Relaxed structures: Fm-3m Au(100) on Fm-3m LuN(100)

5 cells of Au(100) on 4 of LuN(100), with [031] along [011]; the film is strained by +2.6% and +2.6% in the plane and −4.9% along its normal. The learned potential PET-MAD placed the film on the substrate, for up to three pairs of terminations. DFT then relaxed up to 6 Å on each side of the interface, with the rest of the substrate held and the rest of the film rigid, and the same atoms of each slab alone.

The interface (Au30Lu40N40), relaxed in r2SCAN+rVV10:
110
Lattice="6.6692 0 0 0 6.6692 0 0 0 48" pbc="T T F"
N 0.001 0.001 7.224
N 3.335 0.001 7.224
Lu 1.668 1.668 7.224
Lu 5.003 1.668 7.224
N 0.001 3.335 7.224
N 3.335 3.335 7.224
Lu 1.668 5.002 7.224
Lu 5.003 5.002 7.224
N 1.667 1.67 9.505
N 5.002 1.67 9.505
Lu 0.002 3.334 9.524
Lu 3.336 3.334 9.524
N 1.667 5.004 9.505
N 5.002 5.004 9.505
Lu 0.002 6.668 9.524
Lu 3.336 6.668 9.524
N 0 0 11.865
N 3.335 0 11.865
Lu 1.667 1.667 11.865
Lu 5.002 1.667 11.865
N 0 3.335 11.865
N 3.335 3.335 11.865
Lu 1.667 5.002 11.865
Lu 5.002 5.002 11.865
Lu 0 0 14.223
Lu 3.335 0 14.223
N 1.667 1.667 14.223
N 5.002 1.667 14.223
Lu 0 3.335 14.223
Lu 3.335 3.335 14.223
N 1.667 5.002 14.223
N 5.002 5.002 14.223
N 0 0 16.581
N 3.335 0 16.581
Lu 1.667 1.667 16.581
Lu 5.002 1.667 16.581
N 0 3.335 16.581
N 3.335 3.335 16.581
Lu 1.667 5.002 16.581
Lu 5.002 5.002 16.581
Lu 0 0 18.939
Lu 3.335 0 18.939
N 1.667 1.667 18.939
N 5.002 1.667 18.939
Lu 0 3.335 18.939
Lu 3.335 3.335 18.939
N 1.667 5.002 18.939
N 5.002 5.002 18.939
N 0 0 21.297
N 3.335 0 21.297
Lu 1.667 1.667 21.297
Lu 5.002 1.667 21.297
N 0 3.335 21.297
N 3.335 3.335 21.297
Lu 1.667 5.002 21.297
Lu 5.002 5.002 21.297
Lu 0 0 23.654
Lu 3.335 0 23.654
N 1.667 1.667 23.654
N 5.002 1.667 23.654
Lu 0 3.335 23.654
Lu 3.335 3.335 23.654
N 1.667 5.002 23.654
N 5.002 5.002 23.654
Lu 1.672 1.666 25.993
Lu 5.005 1.667 26.005
N 0 3.344 26.009
N 3.348 3.335 26.01
Lu 1.671 5 26.005
Lu 5.003 5.001 26.015
N 3.341 6.66 26.012
N 6.664 6.664 26.01
N 1.676 1.663 28.204
N 5.019 1.672 28.253
Lu 0.059 3.349 28.346
N 1.676 4.989 28.252
N 4.998 5.006 28.31
Lu 6.659 0.052 28.351
Lu 3.355 3.279 28.358
Lu 3.285 6.65 28.359
Au 4.955 5.019 30.57
Au 6.096 2.219 30.943
Au 2.04 3.75 30.939
Au 3.444 1.16 31.019
Au 0.953 6.387 31.046
Au 5.48 0.257 32.846
Au 4.137 3.163 32.829
Au 0.038 4.348 32.832
Au 2.949 5.705 32.85
Au 1.444 1.774 32.919
Au 3.485 1.091 34.797
Au 6.105 2.335 34.816
Au 2.11 3.75 34.819
Au 0.859 6.368 34.791
Au 4.828 5.046 34.887
Au 5.479 0.382 36.776
Au 1.477 1.716 36.776
Au 4.145 3.05 36.776
Au 0.143 4.384 36.776
Au 2.811 5.718 36.776
Au 3.478 1.047 38.754
Au 6.145 2.381 38.754
Au 2.144 3.715 38.754
Au 4.812 5.048 38.754
Au 0.81 6.382 38.754
Au 5.48 0.381 40.692
Au 1.478 1.715 40.692
Au 4.146 3.049 40.692
Au 0.144 4.383 40.692
Au 2.812 5.716 40.692

The strained slab of Fm-3m Au(100) alone (Au30), relaxed in r2SCAN+rVV10:
30
Lattice="6.6692 0 0 0 6.6692 0 0 0 23.04" pbc="T T F"
Au 3.506 1.043 6.618
Au 6.17 2.372 6.619
Au 2.172 3.711 6.62
Au 4.842 5.039 6.624
Au 0.844 6.374 6.618
Au 5.506 0.371 8.556
Au 1.503 1.705 8.555
Au 4.17 3.036 8.56
Au 0.172 4.372 8.558
Au 2.838 5.708 8.558
Au 3.503 1.038 10.536
Au 6.171 2.371 10.536
Au 2.17 3.706 10.536
Au 4.838 5.04 10.534
Au 0.836 6.374 10.536
Au 5.505 0.371 12.506
Au 1.503 1.704 12.506
Au 4.171 3.038 12.506
Au 0.169 4.372 12.506
Au 2.837 5.706 12.506
Au 3.504 1.035 14.484
Au 6.171 2.369 14.484
Au 2.17 3.703 14.484
Au 4.838 5.037 14.484
Au 0.836 6.371 14.484
Au 5.506 0.369 16.422
Au 1.504 1.703 16.422
Au 4.172 3.037 16.422
Au 0.17 4.371 16.422
Au 2.838 5.705 16.422
